Relaxed surfaces of MoY7Si8O28 (P1)

Miller indices refer to the conventional cell with roughly a = 9.5 Å, b = 9.5 Å, c = 7.3 Å, alpha = 99.9°, beta = 99.9°, gamma = 116.1°. A slab's termination, or an adsorbate's site, needn't be the most stable one. Unless it was free, the lattice is the bulk crystal's, which may come from another functional.

A (001) slab (2 Mo, 56 O, 16 Si and 14 Y atoms, net moment 6 μB), relaxed in r2SCAN with the first 32 atoms held:
88
Lattice="9.4572 0 0 4.1679 8.5296 0 0 0 28.811" pbc="T T F"
O 7.024 0.236 12.137
O 4.332 4.498 12.069
O 10.126 2.671 12.347
O 7.465 7.032 12.279
Y 5.216 6.729 12.64
Y 4.588 0.371 12.697
Y 11.375 4.63 12.654
Y 7.886 2.459 12.773
O 5.62 2.391 13.151
O 12.434 6.646 13.166
Si 4.801 3.727 13.487
Si 11.62 7.972 13.548
O 3.358 3.522 14.169
O 5.632 4.926 14.166
O 10.17 7.781 14.214
O 8.283 0.639 14.254
O 10.364 4.731 14.557
O 5.496 7.64 14.619
O 3.564 0.562 14.678
O 8.173 3.241 14.891
Si 2.113 0.311 15.342
Si 8.993 4.556 15.384
O 8.15 5.906 15.649
O 1.244 1.616 15.735
Mo 8.551 1.437 16.152
Y 2.416 3.606 16.155
Y 5.92 5.833 16.158
Y 9.184 7.957 16.173
O 3.638 5.536 16.542
O 6.419 1.295 16.575
O 6.77 8.05 16.746
O 9.664 4.084 16.806
O 2.303 2.545 7.71
O 6.736 5.516 7.859
O 9.007 7.132 7.898
O 9.426 1.139 8.169
Si 10.318 2.488 8.409
Si 7.525 6.789 8.407
O 9.449 3.87 8.604
O 6.641 8.11 8.839
Y 3.571 1.617 9.254
Y 7.215 3.933 9.303
Y 10.337 6.011 9.271
Mo 4.531 8.077 9.334
O 4.904 3.529 9.617
O 11.815 7.833 9.655
O 1.458 2.156 9.941
O 8.051 6.03 9.885
O 5.276 0.426 10.32
O 2.58 4.829 10.253
O 4.934 6.178 10.32
O 7.516 1.962 10.381
Si 4.179 4.747 10.401
Si 6.886 0.486 10.472
O 0.653 0.123 11.376
Si 1.412 1.576 11.445
Si 8.218 5.847 11.516
O 9.833 5.891 11.597
O 3.009 1.472 11.657
O 7.546 4.392 11.688
O 4.029 2.401 17.187
O 10.769 6.783 17.218
O 13.114 8.178 17.192
O 6.28 3.942 17.262
Si 12.375 6.735 17.319
Si 5.645 2.465 17.352
O 8.853 2.146 18.3
Si 9.625 3.576 18.374
Si 6.947 7.841 18.414
O 8.556 7.863 18.531
O 1.763 3.47 18.612
O 6.268 6.39 18.561
O 12.535 6.512 18.94
O 5.738 2.237 18.981
O 2.043 0.516 19.205
O 8.886 4.73 19.252
Y 9.228 0.119 19.515
Y 10.241 6.637 19.544
Y 3.462 2.353 19.558
Y 6.616 4.357 19.568
O 7.011 0.155 20.111
O 4.366 4.441 20.133
Si 6.191 1.513 20.498
Si 3.531 5.807 20.472
O 4.697 1.304 21.029
O 7.084 2.745 20.995
O 11.488 5.605 20.993
O 4.381 7.075 20.96

A (-111) slab (2 Mo, 56 O, 16 Si and 14 Y atoms, net moment 6 μB), relaxed in r2SCAN with the first 31 atoms held:
88
Lattice="10.0365 0 0 -2.6894 10.5923 0 0 0 25.9369" pbc="T T F"
O 9.038 0.209 11.038
Si 6.765 5.147 10.988
O 7.596 8.533 11.062
O 2.588 8.382 11.31
Y 0.571 1.865 11.604
Y 5.494 1.859 11.623
Y -0.607 7.209 11.564
Y 4.429 7.137 11.678
Si 1.721 9.523 12.04
Si 6.77 9.558 12.013
O 1.145 5.762 12.333
O 6.185 5.699 12.395
O 0.321 9.015 12.641
O 5.429 8.943 12.668
O 2.45 1.744 12.903
O 7.332 1.736 12.891
O -2.371 10.42 13.046
O 2.541 10.506 13.022
O -0.424 3.171 13.238
O 4.646 3.248 13.348
O -1.233 6.463 13.533
O 3.916 6.253 13.711
Si 8.212 2.675 13.85
Si 3.244 2.702 13.947
Y 0.525 5.011 14.314
Mo 5.648 4.953 14.257
Y -0.587 10.321 14.316
Y 4.423 10.33 14.267
O 7.385 3.819 14.647
O 2.323 3.763 14.729
Si 8.197 6.977 14.929
O -0.266 5.878 7.721
O 4.867 5.877 7.787
O 1.781 7.779 8.027
O 6.886 7.777 8.149
O 3.852 0.155 8.293
Si 0.457 7.078 8.515
O 6.25 10.495 8.497
Si 5.536 7.084 8.626
Mo -2.213 9.305 9.07
Y 2.748 9.387 9.077
Y -0.538 4.316 9.163
Y 4.476 4.309 9.199
O -0.507 8.092 9.372
O 4.519 8.071 9.422
Si 3.218 0.809 9.587
Si 8.296 0.799 9.66
O 8.902 2.316 9.715
O 1.644 0.597 9.936
O 6.695 0.702 9.893
O 3.787 2.327 9.88
O 0.855 6.136 9.916
O 5.884 6.127 10.019
O 1.159 3.741 10.537
O 6.178 3.704 10.545
O 3.304 5.346 10.722
O 8.334 5.323 10.726
O 4.13 0.003 10.797
Si 1.721 5.207 10.955
O 1.579 6.909 15.02
Si 3.188 6.967 14.959
O 3.511 1.566 15.132
O 8.513 1.585 15.064
O 6.608 6.745 15.135
O 3.804 8.451 15.183
O -1.305 8.442 15.381
O -0.94 6.036 15.935
O 0.922 0.904 16.008
O 5.965 0.877 15.957
O 1.088 9.823 16.036
O 6.076 9.859 16.027
Si 4.396 0.72 16.314
Si 9.372 0.765 16.299
O 5.297 4.216 16.253
O 3.723 6.309 16.342
O 0.451 4.114 16.603
Y 0.457 7.838 16.677
Y 5.46 7.852 16.673
Y 7.139 2.809 16.808
Y 2.239 2.797 16.908
Si 4.467 5.156 17.34
Si -0.583 5.117 17.366
O 3.858 1.41 17.633
O 8.74 1.48 17.569
O 8.115 4.41 17.816
O 3.314 4.301 17.999
O 5.416 6.233 18.08
O 0.109 6.339 18.159

A (-311) slab (4 Mo, 112 O, 32 Si and 28 Y atoms, net moment 12 μB), relaxed in r2SCAN with the first 80 atoms held:
176
Lattice="12.8909 0 0 4.3662 14.1404 0 0 0 28.1274" pbc="T T F"
O 12.45 5.962 11.731
O 13.537 9.409 11.747
O 11.359 2.356 11.753
O 14.726 12.952 11.805
O 6.7 9.597 12.04
O 12.239 13.917 12.208
Si 3.864 1.043 12.282
O 8.761 2.974 12.297
Si 4.776 4.106 12.293
O 9.972 6.928 12.28
Si 6.002 8.097 12.303
O 10.92 10.005 12.301
Si 6.923 11.248 12.279
O 4.646 2.474 12.409
Y 2.774 8.848 12.424
Y 0.541 1.656 12.459
Y 6.902 1.822 12.532
Y 8.204 5.265 12.493
Y 10.384 12.29 12.518
Mo 16.698 12.378 12.526
Y 9.025 8.929 12.601
O 6.33 4.218 12.703
Y 14.504 5.345 12.652
O 5.083 0.113 12.794
Si 10.291 2.946 12.792
Si 11.245 6.091 12.785
Si 12.451 9.956 12.789
O 8.444 11.219 12.824
Si 13.478 13.072 12.831
O 7.277 7.292 12.879
O 10.541 4.593 13.016
O 12.727 11.587 13.05
O 2.595 1.061 13.278
O 3.724 4.77 13.32
O 4.786 8.229 13.345
O 5.788 11.803 13.287
O 12.413 0.094 13.763
O 14.694 7.449 13.813
O 15.707 10.738 13.763
O 13.406 3.421 13.86
O 10.43 2.456 14.319
O 11.713 6.395 14.307
O 12.574 9.444 14.321
O 13.826 13.406 14.364
O 7.407 1.659 14.787
O 8.494 5.107 14.804
O 10.682 12.194 14.809
O 9.682 8.649 14.862
O 1.657 5.294 15.097
O 4.928 2.626 15.337
Si 14.771 6.946 15.336
O 7.196 9.614 15.265
Si 16.078 10.881 15.338
Si 16.99 13.944 15.35
Si 13.849 3.795 15.36
O 5.877 5.703 15.358
O 8.084 12.812 15.353
Y 3.161 0.962 15.549
Y 10.621 4.546 15.481
Y 12.755 11.494 15.516
O 3.969 12.312 15.465
Y 5.341 7.988 15.574
Mo 11.655 8.075 15.582
Y 6.225 11.66 15.589
Y 9.46 1.042 15.708
Y 3.982 4.626 15.658
Si 6.201 1.789 15.841
Si 7.408 5.654 15.846
Si 9.614 12.784 15.849
O 5.653 14.056 15.76
O 2.233 2.99 15.935
O 3.4 6.916 15.88
Si 8.435 8.769 15.887
O 4.406 9.951 15.85
O 5.498 0.29 16.072
O 7.684 7.285 16.107
O 13.636 7.501 16.343
O 14.809 10.899 16.335
O 11.572 0.467 16.377
O 12.634 3.927 16.401
O 7.438 5.453 8.023
O 9.591 12.665 8.035
O 6.128 2.151 8.085
O 8.417 9.207 8.145
O 3.63 6.623 8.807
O 5.743 13.659 8.786
O 9.636 6.857 8.871
O 4.766 10.24 8.89
O 2.722 3.095 8.991
O 11.753 13.998 8.972
Si 7.293 1.51 9.081
Si 8.66 5.509 9.061
O 13.751 7.294 9.148
Si 9.531 8.518 9.088
Si 10.794 12.612 9.087
O 11.499 0.224 9.186
O 8.913 1.739 9.157
O 12.913 4.164 9.204
O 11.182 8.695 9.159
O 14.98 11.288 9.213
O 12.137 11.622 9.24
O 9.996 4.513 9.257
Mo 4.7 2.731 9.372
Y 5.666 5.927 9.359
Y 7.844 13.21 9.389
Y 10.974 2.554 9.536
Y 11.866 6.161 9.527
Y 13.136 9.622 9.526
Y 6.764 9.617 9.607
Y 13.984 13.227 9.629
Si 0.209 0.131 9.658
Si 2.447 7.252 9.659
Si 3.41 10.406 9.695
Si 1.301 3.252 9.753
O 15.494 8.932 9.845
O 13.332 1.798 9.851
O 6.461 2.001 10.407
O 7.784 5.599 10.432
O 8.797 8.833 10.503
O 9.937 12.629 10.463
O 3.509 0.806 10.712
O 4.655 4.386 10.664
O 5.682 7.738 10.727
O 6.951 11.658 10.686
O 2.467 6.816 11.231
O 4.598 13.811 11.231
O 1.534 3.547 11.333
O 3.705 10.705 11.281
O 10.846 6.46 16.801
O 11.854 9.845 16.841
O 9.748 3.105 16.881
O 12.873 13.256 16.861
O 6.626 2.116 17.387
O 7.452 5.141 17.4
O 9.648 12.389 17.44
O 8.667 9.087 17.48
O 3.442 1.09 17.646
O 6.643 11.396 17.642
O 4.542 4.252 17.71
O 5.578 7.981 17.668
O 9.564 0.975 18.228
Si 11.055 6.572 18.436
Si 13.166 13.62 18.426
Si 9.675 2.659 18.454
Si 11.982 9.626 18.474
Y 5.483 0.318 18.571
Y 11.926 0.267 18.607
Y 13.219 3.625 18.601
Mo 6.412 3.824 18.649
Y 7.599 7.167 18.599
Y 14.189 7.338 18.59
Y 15.501 10.775 18.553
O 11.918 7.974 18.705
Y 8.751 10.885 18.759
O 2.432 5.439 18.92
O 12.317 5.58 18.868
O 13.598 9.738 18.859
O 4.489 12.496 18.895
O 14.52 12.789 18.921
O 1.027 1.265 18.958
O 11.271 2.605 18.993
O 3.224 8.327 19.009
Si 5.795 11.473 19.033
Si 2.69 1.374 19.058
Si 3.647 4.35 19.085
Si 4.884 8.444 19.065
O 8.427 3.249 19.249
O 9.639 6.598 19.157
O 4.822 10.115 19.167
O 11.818 13.773 19.25
O 2.648 3.042 19.308
O 10.83 10.364 19.279
O 3.771 0.639 19.999
O 4.988 4.27 20.047
O 5.986 7.791 20.042
O 7.017 11.445 20.068

A (1-11) slab (2 Mo, 56 O, 16 Si and 14 Y atoms, net moment 6 μB), relaxed in r2SCAN with the first 29 atoms held:
88
Lattice="10.0365 0 0 2.6211 10.6022 0 0 0 25.9946" pbc="T T F"
Si 9.454 2.411 11.023
O 2.868 9.733 11.267
O 7.992 9.744 11.355
Y 2.129 0.335 11.628
Y 7.155 0.382 11.645
Mo 8.337 5.614 11.706
Y 3.215 5.679 11.657
Si 7.096 8.593 12.052
Si 12.084 8.614 12.09
O 3.828 1.807 12.36
O 8.852 1.834 12.397
O 10.684 9.132 12.683
O 5.756 9.148 12.759
O 10.074 5.829 12.886
O 7.923 7.498 12.922
O 5.013 5.901 12.954
O 2.915 7.72 13.109
O 2.265 4.339 13.315
O 7.335 4.458 13.256
O 1.509 0.963 13.597
O 6.453 1.089 13.649
Si 10.901 4.869 13.897
Si 5.933 4.969 13.886
Y 9.756 7.796 14.306
Y 3.261 2.527 14.36
Y 8.183 2.545 14.369
Y 4.756 7.897 14.395
O 5.14 3.793 14.675
O 10.021 3.779 14.681
O 2.475 1.678 7.762
O 7.395 1.805 7.84
O 7.054 10.265 8.071
O 12.054 10.44 8.06
O 6.635 7.112 8.331
O 11.266 7.468 8.442
Si 3.151 0.448 8.558
Si 8.134 0.577 8.584
Y 8.092 8.696 9.086
Y 2.942 8.796 9.093
Y 2.161 3.214 9.217
Y 7.167 3.358 9.32
O 4.74 10.073 9.358
O 9.813 10.14 9.421
Si 5.938 6.689 9.702
Si 10.857 6.661 9.746
O 1.496 5.184 9.899
O 4.325 6.782 9.898
O 3.579 1.383 9.956
O 8.581 1.528 9.963
O 9.293 6.769 10.17
O 6.611 5.298 10.297
O 3.865 3.803 10.558
O 8.903 3.893 10.644
O 6.611 7.847 10.687
O 0.993 2.216 10.781
O 6.016 2.221 10.78
O 11.809 7.464 10.914
Si 4.432 2.339 10.985
Si 5.895 0.499 15.024
Si 0.906 0.608 15.028
O 6.208 6.046 15.127
O 11.195 5.985 15.099
O 9.346 0.669 15.21
O 4.301 0.633 15.294
O 9.118 9.647 15.388
O 4.182 9.816 15.631
O 1.608 1.805 15.864
O 6.462 8.396 15.937
O 3.624 6.657 16.018
O 8.642 6.713 16.01
O 11.49 8.313 15.997
O 6.747 1.435 16.069
Si 2.043 6.821 16.309
Si 7.067 6.915 16.315
O 8.123 3.436 16.584
O 3.223 3.456 16.605
Y 10.815 10.246 16.76
Mo 5.855 10.264 16.766
Y 4.981 4.782 16.878
Y 9.892 4.782 16.879
Si 2.132 2.484 17.31
Si 7.18 2.405 17.44
O 6.484 6.249 17.63
O 11.462 6.162 17.611
O 2.784 1.124 17.981
O 0.903 3.226 17.957
O 5.891 3.152 17.963
O 7.946 1.216 18.21
